Relaxed structures: Ia-3 Dy2O3(110) on R-3m GaGeTe(0001)

2 cells of Dy2O3(110) on 11 of GaGeTe(0001), with [001] along [41-50]; the film is strained by +2.8% and −3.6% in the plane and +0.3% along its normal. The learned potential PET-MAD placed the film on the substrate, for up to three pairs of terminations. DFT then relaxed up to 6 Å on each side of the interface, with the rest of the substrate held and the rest of the film rigid, and the same atoms of each slab alone.

The strained slab of Ia-3 Dy2O3(110) alone (80 Dy and 120 O atoms), relaxed in r2SCAN+rVV10:
200
Lattice="-2.0269 10.5322 0 -14.1885 -3.5107 0 0 0 30.72" pbc="T T F"
O -8.22 0.501 6.724
O -2.139 7.523 6.724
O -11.541 -0.485 6.788
O -5.461 6.536 6.788
Dy -13.442 0.572 6.891
O -4.835 1.891 6.936
O -1.392 4.498 6.917
O -12.943 5.402 6.937
Dy -7.361 7.593 6.891
O -9.499 8.009 6.917
Dy -10.171 1.331 7.119
Dy -3.11 3.14 7.138
Dy -11.218 6.651 7.138
Dy -4.09 8.352 7.118
Dy -6.944 2.138 7.319
Dy -15.052 5.648 7.32
O -12.282 2.236 7.387
O -8.96 3.178 7.386
O -6.201 9.257 7.387
O -2.879 10.199 7.386
Dy -8.045 -0.909 8.425
Dy -1.965 6.112 8.425
O -13.65 -0.517 8.717
O -2.59 1.806 8.681
O -3.595 4.446 8.725
O -10.698 5.317 8.681
O -7.57 6.504 8.717
O -11.703 7.957 8.725
Dy -11.514 -1.348 8.837
Dy -4.385 0.425 8.757
Dy -12.493 3.936 8.757
Dy -5.433 5.674 8.837
O -9.879 0.315 9.013
O -6.58 0.751 9.005
O -6.555 3.714 8.986
O -14.688 4.262 9.005
O -14.663 7.226 8.986
O -3.798 7.336 9.013
Dy -0.565 0.988 9.107
Dy -8.673 4.499 9.107
O -12.31 2.308 10.391
O -6.229 9.329 10.391
Dy -2.876 3.244 10.515
O -1.476 5.143 10.48
Dy -10.984 6.754 10.516
O -9.584 8.654 10.481
O -8.805 2.862 10.633
O -2.724 9.883 10.633
Dy -13.732 0.542 10.745
Dy -6.627 2.264 10.738
Dy -14.735 5.775 10.738
Dy -7.652 7.563 10.745
O -4.458 1.673 10.822
O -12.566 5.184 10.822
O -11.802 -0.576 10.948
O -5.721 6.445 10.948
Dy -10.387 1.313 10.968
Dy -4.306 8.335 10.968
O -0.976 2.27 11.06
O -9.083 5.78 11.06
Dy -4.598 0.004 12.349
Dy -12.705 3.515 12.349
O -6.692 3.8 12.407
O -14.8 7.31 12.407
O -6.727 0.838 12.517
O -3.37 4.183 12.453
O -14.835 4.349 12.517
O -11.478 7.694 12.453
Dy -7.848 -1.146 12.616
Dy -0.793 0.628 12.585
Dy -8.901 4.139 12.585
Dy -1.767 5.876 12.616
O -9.653 0.095 12.693
O -3.572 7.117 12.693
O -13.818 1.569 12.775
O -10.682 2.781 12.757
O -7.737 8.59 12.775
O -4.602 9.803 12.757
Dy -11.267 -1.605 12.85
Dy -5.186 5.416 12.85
O -1.074 2.213 14.144
O -9.182 5.724 14.144
O -4.372 1.275 14.213
Dy -6.403 2.338 14.207
O -12.479 4.786 14.213
Dy -14.511 5.849 14.207
O -11.877 -0.133 14.419
O -5.797 6.888 14.419
Dy -10.183 1.4 14.474
O -8.485 2.933 14.53
Dy -3.087 3.155 14.474
Dy -11.195 6.666 14.474
Dy -4.102 8.422 14.474
O -2.404 9.955 14.53
Dy -13.961 0.462 14.739
O -1.803 5.036 14.733
Dy -7.88 7.483 14.739
O -9.911 8.546 14.733
O -5.098 4.098 14.803
O -13.206 7.609 14.803
Dy -0.989 0.895 16.096
Dy -9.097 4.406 16.096
O -9.683 0.018 16.19
O -6.547 1.231 16.172
O -14.655 4.742 16.172
O -3.602 7.04 16.19
Dy -4.409 0.436 16.331
O -10.713 2.706 16.253
Dy -12.517 3.947 16.331
O -4.632 9.728 16.253
Dy -11.465 -1.341 16.361
O -13.637 1.961 16.431
Dy -5.384 5.68 16.361
O -7.556 8.983 16.431
O -13.67 -1.002 16.54
O -2.805 2.129 16.494
O -10.913 5.639 16.494
O -7.589 6.02 16.54
Dy -7.659 -0.716 16.598
Dy -1.579 6.306 16.598
O -5.22 4.046 17.899
O -13.328 7.557 17.899
Dy -9.987 1.485 17.98
O -8.566 3.379 18.006
Dy -3.906 8.507 17.98
O -2.485 10.401 18.006
O -1.708 4.627 18.107
O -9.816 8.138 18.107
Dy -13.728 0.52 18.223
Dy -6.637 2.278 18.223
Dy -14.745 5.789 18.223
Dy -7.647 7.542 18.223
O -11.559 -0.074 18.341
O -5.478 6.948 18.341
O -4.707 1.176 18.442
O -12.815 4.687 18.442
O -8.051 0.509 18.546
Dy -3.286 3.07 18.465
Dy -11.394 6.581 18.465
O -1.971 7.53 18.546
Dy -11.694 -1.777 19.848
Dy -5.613 5.245 19.848
O -13.791 2.066 19.889
O -10.489 2.447 19.943
O -7.71 9.087 19.889
O -4.408 9.468 19.943
O -13.833 -0.924 19.994
O -7.753 6.097 19.994
Dy -7.908 -1.13 20.082
Dy -0.756 0.609 20.104
Dy -8.864 4.12 20.104
Dy -1.827 5.892 20.082
O -2.564 1.849 20.215
O -10.672 5.36 20.215
Dy -4.172 0.177 20.326
O -6.729 3.287 20.301
Dy -12.28 3.688 20.326
O -3.59 4.512 20.272
O -14.836 6.798 20.301
O -11.698 8.023 20.272
O -11.48 -0.446 21.646
O -5.399 6.576 21.646
O -8.203 0.466 21.667
Dy -13.526 0.6 21.682
O -2.123 7.488 21.667
Dy -7.445 7.622 21.682
Dy -10.2 1.419 22
O -4.766 1.634 21.967
O -1.386 4.736 22.011
O -12.873 5.145 21.967
O -9.494 8.247 22.011
Dy -4.119 8.441 22
Dy -3.055 3.196 22.113
Dy -11.163 6.707 22.113
O -0.806 -0.195 22.245
O -8.914 3.315 22.245
O -12.219 2.36 22.337
O -6.138 9.381 22.337
Dy -6.855 2.239 22.364
Dy -14.963 5.75 22.364
Dy -8.174 -0.761 23.53
Dy -2.093 6.26 23.53
O -9.696 -2.397 23.613
O -13.682 -0.557 23.56
O -3.615 4.625 23.613
O -7.601 6.465 23.56
Dy -11.49 -1.272 23.69
Dy -4.397 0.441 23.727
Dy -12.505 3.952 23.727
Dy -5.41 5.749 23.69
O -2.616 1.665 23.825
O -6.618 3.828 23.845
O -10.724 5.176 23.825
O -14.726 7.339 23.845
O -10.012 0.398 23.943
Dy -0.509 1.16 23.925
Dy -8.616 4.671 23.925
O -3.931 7.419 23.943
O -6.49 0.57 24.009
O -14.598 4.08 24.009
